Relaxed crystal structures

CaMn2SnO6 (P42/n), relaxed in r2SCAN+U:
{"group": "P4_2/n", "origin": 2, "cell": {"a": 7.532, "c": 7.826}, "sites": [["Ca", "4e", 0.75, 0.25, 0.2196], ["Mn", "2a", 0.25, 0.25, 0.25], ["Mn", "2b", 0.25, 0.25, 0.75], ["Mn", "4c", 0, 0, 0], ["Sn", "4d", 0, 0, 0.5], ["O", "8g", 0.9325, 0.5692, 0.2519], ["O", "8g", 0.7421, 0.9579, 0.5782], ["O", "8g", 0.759, 0.0601, 0.9573]]}

Ca2ZnMn3Sn2O12 (P42/n), relaxed in r2SCAN+U:
{"group": "P4_2/n", "origin": 2, "cell": {"a": 7.553, "c": 7.622}, "sites": [["Ca", "4e", 0.75, 0.25, 0.2198], ["Mn", "2a", 0.25, 0.25, 0.25], ["Zn", "2b", 0.25, 0.25, 0.75], ["Mn", "4c", 0, 0, 0], ["Sn", "4d", 0, 0, 0.5], ["O", "8g", 0.9392, 0.559, 0.26], ["O", "8g", 0.7403, 0.9575, 0.5732], ["O", "8g", 0.7595, 0.0589, 0.9597]]}

CaMn2SnO6 (R3), relaxed in HSE06:
{"group": "R3", "cell": {"a": 5.253, "c": 14.569}, "sites": [["Ca", "3a", 0, 0, 0], ["Mn", "3a", 0, 0, 0.2105], ["Mn", "3a", 0, 0, 0.7295], ["Sn", "3a", 0, 0, 0.52], ["O", "9b", 0.0374, 0.3708, 0.7943], ["O", "9b", 0.072, 0.7403, 0.2788]]}
